Relaxed structures from a DFT study of Si on Ga's site at the threading mixed (a+c) dislocation in GaN (P63mc)

They can include metastable forms and reference structures, such as a clean host or a free molecule. Learned potentials proposed many of the starting structures, and made any amorphous part.

The defect in the dipole's cell (Ga335N336Si, net moment 1 μB), relaxed in r2SCAN:
672
Lattice="19.2073 -19.3712 2.4399 18.9034 19.3712 -3.2153 0 0 10.3674" pbc="T T T"
N 16.963 11.99 -1.861
N 21.713 9.217 -1.776
N 20.174 11.984 -1.755
N 23.339 11.997 -1.794
N 15.495 14.84 -1.797
N 18.735 14.768 -1.654
N 21.924 14.764 -1.635
Ga 28.039 7.46 -1.506
Ga 13.688 10.145 -1.545
Ga 26.449 10.17 -1.373
N 20.625 17.537 -1.43
N 17.449 17.573 -1.439
Ga 16.898 10.113 -1.271
Ga 15.35 12.941 -1.306
Ga 24.912 7.429 -1.202
Ga 23.299 10.162 -1.18
Ga 24.938 12.92 -1.186
Ga 26.619 4.72 -1.127
Ga 18.549 7.347 -1.139
Ga 21.756 7.391 -1.085
Ga 20.116 10.133 -1.147
Ga 18.578 12.897 -1.124
Ga 21.776 12.908 -1.089
Ga 17.162 15.695 -0.993
Ga 20.337 4.612 -0.913
Ga 23.507 4.655 -0.94
Ga 20.362 15.671 -0.935
Ga 28.589 2.075 -0.781
Ga 25.448 1.931 -0.698
Ga 19.079 18.448 -0.71
Ga 35.324 0.963 -0.619
Ga 32.169 1.258 -0.591
Ga 19.145 1.82 -0.624
Ga 22.303 1.866 -0.636
Si 30.323 -0.54 -0.538
Ga 27.369 -0.76 -0.381
N 32.595 4.817 -0.382
Ga 24.236 -0.886 -0.335
N 7.073 4.638 -0.281
Ga 12.852 0.538 -0.129
Ga 34.165 3.776 -0.107
N 10.347 4.571 -0.115
N 8.858 7.392 -0.062
Ga 26.238 -3.62 0.015
Ga 9.88 0.84 0.028
Ga 6.728 0.911 0.038
Ga 3.561 0.918 0.051
N 10.523 10.198 0.103
N 31.379 -4.44 0.153
N 12.118 7.316 0.221
Ga 16.798 -3.799 0.316
Ga 29.578 -3.71 0.326
Ga 5.439 3.694 0.263
Ga 8.65 3.662 0.33
N 29.538 4.836 0.264
N 13.714 4.403 0.401
N 27.974 7.488 0.434
N 13.727 10.166 0.427
Ga 7.208 6.466 0.454
Ga 11.924 3.573 0.553
Ga 10.427 6.408 0.64
N 15.332 7.274 0.593
N 26.403 10.192 0.572
Ga 31.305 -6.343 0.749
N 12.207 -4.767 0.725
Ga 31.196 4.18 0.673
N 24.89 7.425 0.744
N 16.92 10.118 0.694
N 15.38 12.962 0.66
Ga 15.402 -6.583 0.833
N 26.59 4.703 0.814
N 18.568 7.327 0.824
N 20.116 10.135 0.81
N 23.277 10.171 0.77
N 18.575 12.916 0.836
N 24.893 12.951 0.762
N 10.645 -7.431 0.882
N 17.136 4.498 0.929
Ga 29.6 6.64 0.888
N 21.76 7.377 0.869
Ga 12.083 9.196 0.87
N 21.75 12.93 0.865
N 33.486 -1.645 1.013
N 20.367 4.579 1.047
N 23.525 4.626 1.011
Ga 13.674 6.281 1.018
N 17.138 15.726 0.968
N 20.325 15.705 1.021
Ga 13.847 -9.264 1.072
Ga 28.015 9.292 1.061
Ga 13.704 12.039 1.084
N 7.551 -7.382 1.234
Ga 13.85 -4.053 1.184
N 30.37 -0.751 1.167
N 28.704 2.04 1.17
Ga 15.281 9.164 1.193
N 19.034 18.492 1.245
Ga 12.279 -6.577 1.333
N 9.226 -4.662 1.264
Ga 33.148 -3.538 1.272
N 35.351 1.025 1.339
N 32.216 1.357 1.343
N 19.177 1.775 1.335
N 22.345 1.833 1.322
N 25.518 1.883 1.261
Ga 26.497 6.546 1.315
Ga 24.876 9.257 1.34
N 16.018 1.628 1.353
Ga 28.184 3.861 1.405
Ga 16.954 6.393 1.406
Ga 18.512 9.196 1.406
Ga 16.938 11.975 1.356
Ga 23.339 11.996 1.44
Ga 15.46 14.791 1.414
Ga 10.693 -9.231 1.499
N 6.159 -4.604 1.493
Ga 20.19 6.449 1.548
Ga 23.369 6.484 1.518
Ga 21.716 9.227 1.455
Ga 20.158 11.977 1.471
N 11.2 -1.984 1.56
N 24.262 -0.923 1.619
N 27.404 -0.841 1.57
Ga 15.611 3.502 1.59
Ga 18.706 14.743 1.568
Ga 21.903 14.748 1.594
N 8.054 -1.848 1.68
N 14.765 -1.372 1.701
N 17.912 -1.063 1.721
N 21.094 -0.968 1.658
Ga 18.815 3.648 1.744
Ga 25.135 3.739 1.68
Ga 9.164 -6.499 1.777
Ga 10.832 -3.821 1.847
N 4.891 -1.83 1.758
Ga 35.138 -0.864 1.754
N 12.835 0.567 1.801
Ga 21.999 3.698 1.766
N 34.134 3.855 1.828
Ga 17.422 17.529 1.79
Ga 20.597 17.512 1.798
N 23.043 -3.711 1.939
Ga 32.081 -0.564 1.853
N 19.882 -3.752 2.018
N 26.257 -3.67 1.975
N 3.588 0.943 2.006
N 6.752 0.939 1.992
N 9.894 0.881 1.979
Ga 23.985 0.952 2.035
Ga 27.193 1.045 1.974
N 23.063 -14.726 2.125
Ga 7.766 -3.706 2.131
Ga 17.677 0.825 2.103
Ga 20.816 0.908 2.074
Ga 30.47 1.848 2.114
Ga 33.859 2 2.145
N 19.893 -14.723 2.195
N 21.628 -6.487 2.187
N 24.822 -6.456 2.17
N 29.531 -3.6 2.226
Ga 14.658 0.574 2.248
N 5.463 3.719 2.221
N 21.627 -11.981 2.272
N 24.824 -11.97 2.253
N 23.27 -9.224 2.261
N 26.487 -9.2 2.321
N 28.06 -6.407 2.324
N 16.777 -3.884 2.253
Ga 4.629 -3.69 2.253
Ga 29.073 -1.678 2.264
N 8.679 3.697 2.292
N 16.774 -14.664 2.392
N 18.472 -11.97 2.434
N 20.094 -9.247 2.36
N 18.479 -6.538 2.372
Ga 19.565 -1.885 2.436
Ga 22.731 -1.838 2.375
Ga 25.903 -1.783 2.354
Ga 12.878 -1.397 2.403
Ga 9.703 -1.003 2.382
Ga 6.517 -0.93 2.449
N 7.229 6.486 2.414
Ga 19.598 -18.455 2.528
Ga 16.397 -2.036 2.531
Ga 3.342 -0.924 2.489
N 11.953 3.592 2.51
N 31.042 3.783 2.492
N 16.942 -9.252 2.619
N 10.461 6.427 2.606
Ga 21.471 -15.686 2.726
N 31.351 -6.318 2.719
Ga 21.5 -4.621 2.686
Ga 24.678 -4.578 2.66
Ga 11.562 1.698 2.71
Ga 2.041 1.845 2.735
Ga 5.208 1.849 2.711
Ga 8.382 1.816 2.723
Ga 18.333 -15.681 2.843
N 15.343 -11.924 2.751
Ga 23.243 -7.369 2.843
N 15.344 -6.558 2.772
Ga 27.922 -4.509 2.804
N 29.545 6.551 2.826
N 12.117 9.192 2.843
Ga 20.062 -12.92 2.944
Ga 23.221 -12.909 2.854
Ga 21.699 -10.153 2.939
Ga 24.875 -10.127 2.912
Ga 20.093 -7.409 2.95
Ga 26.444 -7.331 2.901
Ga 18.395 -4.682 2.857
Ga 7.095 4.612 2.941
Ga 32.68 4.673 2.883
Ga 28.084 -10.119 3.039
N 13.791 -9.233 3.012
N 13.731 -3.781 3.004
N 13.736 6.294 2.995
N 27.97 9.253 3.002
Ga 18.554 -10.162 3.119
Ga 29.682 -7.284 3.148
Ga 10.356 4.528 3.098
N 13.722 12.057 3.056
Ga 16.939 -12.887 3.18
N 12.208 -11.883 3.205
Ga 16.974 -7.436 3.235
N 33.125 -3.536 3.222
Ga 8.849 7.376 3.155
N 15.311 9.165 3.164
N 12.217 -6.524 3.273
Ga 15.322 -4.719 3.328
N 28.099 3.756 3.349
N 26.448 6.496 3.259
N 24.852 9.238 3.287
Ga 10.489 10.189 3.315
N 16.958 11.991 3.323
Ga 15.42 -10.132 3.448
N 10.637 -9.199 3.44
Ga 31.37 -4.446 3.368
N 16.982 6.374 3.371
Ga 12.08 7.293 3.431
N 18.527 9.192 3.367
N 21.712 9.217 3.408
N 20.172 11.985 3.428
N 23.338 11.998 3.39
N 15.482 14.839 3.385
N 15.544 3.514 3.528
Ga 29.678 4.776 3.536
N 20.182 6.425 3.505
N 23.338 6.452 3.469
N 18.729 14.769 3.53
N 21.922 14.765 3.549
Ga 13.846 -12.771 3.599
N 25.07 3.689 3.626
Ga 13.761 4.415 3.64
Ga 13.681 10.155 3.636
Ga 13.843 -7.437 3.67
N 9.105 -6.459 3.721
N 35.095 -0.819 3.707
N 18.773 3.617 3.702
N 21.949 3.655 3.719
Ga 28.036 7.463 3.68
N 17.441 17.571 3.75
N 10.737 -3.739 3.782
N 32.065 -0.567 3.782
Ga 15.297 7.284 3.803
Ga 26.448 10.171 3.812
N 20.622 17.537 3.755
Ga 12.268 -10.091 3.87
N 27.086 0.992 3.926
Ga 16.895 10.114 3.912
Ga 15.342 12.942 3.875
Ga 12.354 -4.722 3.971
N 20.757 0.858 4.027
N 23.909 0.898 3.99
N 30.305 1.396 3.97
Ga 18.548 7.348 4.044
Ga 24.909 7.432 3.983
Ga 20.114 10.133 4.037
Ga 23.298 10.163 4.004
Ga 24.937 12.92 3.998
Ga 10.71 -7.407 4.127
N 7.699 -3.658 4.077
N 17.626 0.784 4.053
N 33.834 2.084 4.094
Ga 17.087 4.55 4.142
Ga 26.613 4.726 4.061
Ga 21.755 7.391 4.098
Ga 18.575 12.898 4.06
Ga 21.774 12.909 4.096
N 4.578 -3.65 4.204
N 28.962 -1.723 4.222
Ga 33.443 -1.74 4.21
N 14.62 0.545 4.181
Ga 23.506 4.653 4.243
Ga 17.153 15.694 4.19
Ga 20.359 15.671 4.248
N 22.669 -1.891 4.33
N 25.83 -1.844 4.306
N 12.825 -1.327 4.339
N 9.643 -0.953 4.342
Ga 20.336 4.612 4.27
N 19.509 -1.941 4.391
N 3.291 -0.882 4.443
N 6.459 -0.884 4.405
Ga 28.581 2.093 4.4
N 19.624 -18.422 4.484
Ga 7.574 -7.377 4.475
Ga 9.255 -4.686 4.508
N 16.393 -2.116 4.482
Ga 22.303 1.866 4.546
Ga 25.454 1.921 4.477
Ga 19.074 18.448 4.475
N 21.446 -4.664 4.638
N 24.644 -4.617 4.62
Ga 30.301 -0.503 4.633
Ga 35.34 0.965 4.565
Ga 32.22 1.232 4.606
Ga 15.991 1.71 4.575
Ga 19.144 1.82 4.559
N 21.488 -15.662 4.68
Ga 6.151 -4.618 4.729
N 11.499 1.779 4.668
N 1.991 1.887 4.689
N 5.163 1.89 4.666
N 8.341 1.864 4.679
N 18.336 -15.645 4.793
N 23.229 -12.892 4.808
N 23.221 -7.386 4.798
N 18.316 -4.742 4.802
N 27.909 -4.549 4.761
Ga 11.148 -2.069 4.794
Ga 24.222 -0.888 4.849
Ga 27.353 -0.796 4.799
N 32.55 4.764 4.814
N 20.051 -12.903 4.894
N 21.682 -10.151 4.89
N 24.88 -10.123 4.87
N 20.047 -7.431 4.898
N 26.448 -7.344 4.865
Ga 8.023 -1.881 4.907
Ga 14.737 -1.286 4.939
Ga 17.888 -0.999 4.943
Ga 21.062 -0.928 4.884
N 7.074 4.639 4.903
N 28.107 -10.116 5.004
Ga 4.863 -1.853 4.987
N 16.903 -12.867 5.122
N 18.516 -10.164 5.064
N 29.713 -7.294 5.121
Ga 12.852 0.538 5.054
Ga 34.166 3.779 5.08
N 10.347 4.572 5.069
N 8.858 7.394 5.122
Ga 18.093 -17.51 5.249
N 16.901 -7.472 5.178
Ga 23.013 -3.677 5.166
Ga 26.211 -3.628 5.198
Ga 9.88 0.84 5.211
Ga 3.564 0.918 5.235
Ga 6.729 0.912 5.221
N 15.204 -4.811 5.266
N 31.308 -4.405 5.313
Ga 19.865 -3.712 5.251
N 10.524 10.205 5.287
Ga 19.95 -14.757 5.429
Ga 23.102 -14.753 5.354
N 15.355 -10.165 5.39
Ga 21.626 -6.462 5.42
Ga 24.803 -6.429 5.395
Ga 29.486 -3.566 5.408
Ga 5.44 3.694 5.447
N 12.117 7.318 5.405
N 13.754 -12.859 5.54
Ga 21.659 -11.991 5.504
Ga 24.837 -11.978 5.479
Ga 23.276 -9.215 5.491
Ga 26.475 -9.193 5.543
Ga 28.023 -6.38 5.547
Ga 16.796 -3.799 5.5
Ga 8.65 3.663 5.513
N 29.561 4.8 5.472
Ga 16.855 -14.711 5.632
Ga 20.12 -9.239 5.596
N 13.767 -7.476 5.61
Ga 18.498 -6.511 5.613
N 13.713 4.404 5.584
Ga 7.208 6.467 5.638
N 27.981 7.475 5.618
N 13.727 10.167 5.609
Ga 18.524 -11.988 5.673
Ga 11.924 3.574 5.737
N 12.205 -10.132 5.809
Ga 10.426 6.409 5.823
N 15.332 7.275 5.776
N 26.406 10.188 5.756
N 15.381 12.964 5.844
Ga 16.985 -9.268 5.862
Ga 31.278 -6.301 5.916
N 12.207 -4.766 5.909
Ga 31.181 4.042 5.919
N 24.892 7.422 5.929
N 16.92 10.119 5.877
N 24.895 12.949 5.946
Ga 15.398 -11.976 5.998
Ga 15.401 -6.583 6.017
N 26.596 4.695 6.003
N 18.567 7.328 6.007
N 20.116 10.136 5.994
N 23.279 10.17 5.954
N 18.575 12.918 6.02
N 21.751 12.931 6.049
N 10.645 -7.431 6.066
N 17.134 4.498 6.113
Ga 29.608 6.615 6.072
N 21.76 7.378 6.052
Ga 12.083 9.198 6.053
N 33.457 -1.659 6.186
N 20.365 4.58 6.23
N 23.521 4.628 6.194
Ga 13.673 6.282 6.201
Ga 28.018 9.282 6.244
N 17.138 15.729 6.151
N 20.325 15.706 6.204
Ga 13.846 -9.264 6.256
N 28.642 2.012 6.347
Ga 13.708 12.036 6.263
Ga 12.274 -11.923 6.448
N 7.55 -7.381 6.418
N 9.225 -4.662 6.448
Ga 13.849 -4.052 6.369
Ga 33.115 -3.552 6.428
N 25.487 1.888 6.436
Ga 15.282 9.164 6.376
N 19.022 18.492 6.429
Ga 12.279 -6.577 6.517
N 30.29 -0.516 6.549
N 35.352 1.024 6.524
N 32.238 1.31 6.549
N 16.016 1.628 6.537
N 19.173 1.776 6.518
N 22.334 1.835 6.504
Ga 26.501 6.541 6.499
Ga 24.878 9.255 6.524
Ga 16.939 11.976 6.54
Ga 28.188 3.84 6.6
Ga 16.954 6.393 6.589
Ga 18.512 9.196 6.59
Ga 21.716 9.228 6.639
Ga 23.339 11.996 6.624
Ga 15.466 14.792 6.599
Ga 10.693 -9.231 6.684
N 6.158 -4.604 6.677
N 11.199 -1.984 6.744
N 27.346 -0.823 6.743
Ga 20.19 6.449 6.732
Ga 23.368 6.485 6.702
Ga 20.158 11.978 6.654
N 21.086 -0.968 6.842
N 24.242 -0.92 6.805
Ga 15.611 3.502 6.774
Ga 18.707 14.746 6.752
Ga 21.903 14.749 6.778
N 4.89 -1.83 6.942
N 8.053 -1.848 6.864
N 14.763 -1.374 6.885
N 17.908 -1.063 6.905
Ga 35.123 -0.864 6.929
Ga 18.813 3.648 6.927
Ga 21.996 3.699 6.95
Ga 25.128 3.742 6.861
Ga 9.164 -6.499 6.961
Ga 10.831 -3.821 7.031
N 12.835 0.567 6.985
N 34.137 3.857 7.014
Ga 17.404 17.534 6.969
Ga 20.59 17.513 6.981
N 23.035 -3.712 7.123
Ga 32.083 -0.619 7.069
N 18.04 -17.459 7.202
N 19.878 -3.754 7.202
N 26.235 -3.666 7.16
N 3.588 0.942 7.191
N 6.752 0.939 7.176
N 9.894 0.881 7.163
Ga 23.966 0.954 7.22
Ga 27.132 1.048 7.158
Ga 30.335 1.426 7.201
N 23.064 -14.725 7.308
Ga 7.765 -3.706 7.315
N 29.46 -3.498 7.333
Ga 17.674 0.825 7.287
Ga 20.808 0.908 7.258
Ga 33.851 2.002 7.327
N 19.893 -14.722 7.379
N 24.825 -11.968 7.437
N 23.27 -9.224 7.445
N 21.626 -6.489 7.371
N 24.82 -6.456 7.354
N 16.774 -3.886 7.437
Ga 4.628 -3.69 7.437
Ga 29.015 -1.615 7.448
Ga 14.657 0.574 7.432
N 5.463 3.719 7.405
N 21.627 -11.981 7.455
N 20.092 -9.248 7.544
N 26.488 -9.194 7.506
N 28.063 -6.386 7.513
Ga 25.88 -1.785 7.537
N 8.679 3.697 7.476
N 16.774 -14.66 7.575
N 18.47 -11.971 7.618
N 18.476 -6.541 7.556
Ga 19.56 -1.887 7.62
Ga 22.72 -1.84 7.56
Ga 12.876 -1.396 7.586
Ga 9.702 -1.003 7.566
Ga 6.516 -0.93 7.633
N 7.229 6.486 7.598
Ga 19.605 -18.455 7.712
Ga 16.394 -2.038 7.715
Ga 3.34 -0.924 7.673
N 11.953 3.592 7.694
N 31.063 3.729 7.75
N 16.936 -9.259 7.804
Ga 24.672 -4.579 7.845
N 10.461 6.427 7.79
Ga 21.472 -15.685 7.91
N 15.328 -11.942 7.939
N 31.352 -6.304 7.897
Ga 21.496 -4.623 7.87
Ga 11.562 1.698 7.894
Ga 2.041 1.845 7.919
Ga 5.208 1.849 7.895
Ga 8.382 1.816 7.906
Ga 18.334 -15.679 8.027
Ga 23.221 -12.908 8.037
Ga 23.242 -7.369 8.026
N 15.343 -6.562 7.956
Ga 18.392 -4.685 8.041
Ga 27.937 -4.474 7.966
N 29.546 6.549 8.008
N 12.12 9.19 8.026
Ga 20.061 -12.92 8.127
Ga 21.698 -10.153 8.122
Ga 24.876 -10.124 8.095
Ga 20.092 -7.41 8.134
Ga 26.448 -7.321 8.081
Ga 7.095 4.612 8.125
Ga 32.671 4.686 8.054
Ga 28.085 -10.115 8.221
N 13.787 -9.239 8.196
N 13.731 -3.783 8.189
N 13.737 6.292 8.179
N 27.971 9.251 8.185
N 13.74 12.042 8.236
Ga 18.553 -10.163 8.303
Ga 29.683 -7.275 8.328
Ga 10.356 4.528 8.282
Ga 8.849 7.376 8.338
N 15.316 9.16 8.347
Ga 16.936 -12.887 8.365
N 12.203 -11.892 8.386
Ga 16.971 -7.441 8.419
N 33.136 -3.53 8.396
N 26.452 6.491 8.443
N 12.216 -6.526 8.457
Ga 15.321 -4.722 8.513
N 28.107 3.735 8.541
N 24.853 9.236 8.471
Ga 10.492 10.183 8.499
Ga 15.412 -10.144 8.632
N 10.638 -9.204 8.624
Ga 31.421 -4.459 8.577
N 16.984 6.372 8.555
Ga 12.081 7.29 8.614
N 18.529 9.191 8.551
N 15.545 3.513 8.712
Ga 29.69 4.76 8.691
N 20.183 6.425 8.689
N 23.339 6.453 8.652
Ga 13.823 -12.809 8.779
N 25.069 3.692 8.808
Ga 13.762 4.414 8.824
Ga 13.842 -7.441 8.854
N 9.105 -6.461 8.905
N 35.054 -0.819 8.884
N 18.774 3.616 8.886
N 21.951 3.655 8.904
N 10.737 -3.739 8.966
Ga 15.3 7.281 8.987
Ga 12.267 -10.101 9.054
N 31.948 -0.65 9.058
N 27.068 1.012 9.119
Ga 12.353 -4.724 9.154
N 17.627 0.784 9.237
N 20.758 0.858 9.212
N 23.91 0.9 9.177
N 30.243 1.186 9.177
Ga 10.71 -7.41 9.31
N 7.7 -3.659 9.261
N 33.806 2.07 9.277
Ga 17.088 4.549 9.326
N 4.578 -3.651 9.388
Ga 33.426 -1.756 9.427
N 29.027 -1.522 9.361
N 14.621 0.545 9.365
N 22.681 -1.89 9.515
N 25.863 -1.835 9.497
N 12.825 -1.328 9.522
N 9.643 -0.953 9.525
N 19.514 -1.94 9.575
N 3.286 -0.882 9.627
N 6.457 -0.885 9.589
N 19.625 -18.422 9.668
Ga 7.576 -7.38 9.658
Ga 9.255 -4.687 9.691
N 16.395 -2.115 9.666
N 21.453 -4.662 9.823
N 24.663 -4.61 9.807
Ga 15.991 1.71 9.758
N 5.161 1.889 9.85
N 21.488 -15.662 9.863
Ga 6.152 -4.619 9.913
N 27.962 -4.525 9.948
N 11.499 1.778 9.852
N 1.986 1.886 9.873
N 8.341 1.863 9.863
N 18.337 -15.646 9.977
N 23.23 -12.891 9.992
N 23.226 -7.383 9.982
N 26.454 -7.338 10.046
N 18.32 -4.741 9.986
Ga 11.149 -2.07 9.977
N 20.053 -12.903 10.077
N 21.684 -10.15 10.073
N 24.881 -10.121 10.053
N 20.049 -7.429 10.081
Ga 8.023 -1.882 10.091
Ga 14.738 -1.286 10.123
Ga 17.89 -0.998 10.127
Ga 21.069 -0.928 10.068
N 18.518 -10.163 10.248
N 28.108 -10.116 10.187
Ga 4.86 -1.853 10.17
N 16.907 -12.866 10.307
N 29.724 -7.297 10.304
Ga 18.091 -17.511 10.432
N 16.904 -7.47 10.361
Ga 19.869 -3.711 10.434
Ga 23.022 -3.676 10.35
Ga 23.102 -14.752 10.537
N 15.206 -4.811 10.45
Ga 19.95 -14.757 10.613
N 15.358 -10.16 10.572
Ga 21.629 -6.46 10.603
Ga 24.808 -6.425 10.58
N 13.759 -12.846 10.717
Ga 21.66 -11.99 10.688
Ga 24.838 -11.977 10.662
Ga 23.278 -9.213 10.674
Ga 26.477 -9.192 10.727
Ga 28.03 -6.39 10.728
Ga 16.856 -14.711 10.816
Ga 20.122 -9.238 10.78
N 13.768 -7.476 10.794
Ga 18.5 -6.509 10.796
Ga 18.526 -11.987 10.857
N 12.205 -10.132 10.994
Ga 16.987 -9.265 11.044
Ga 15.4 -11.971 11.176
Ga 12.275 -11.924 11.63
N 18.027 -17.462 12.387
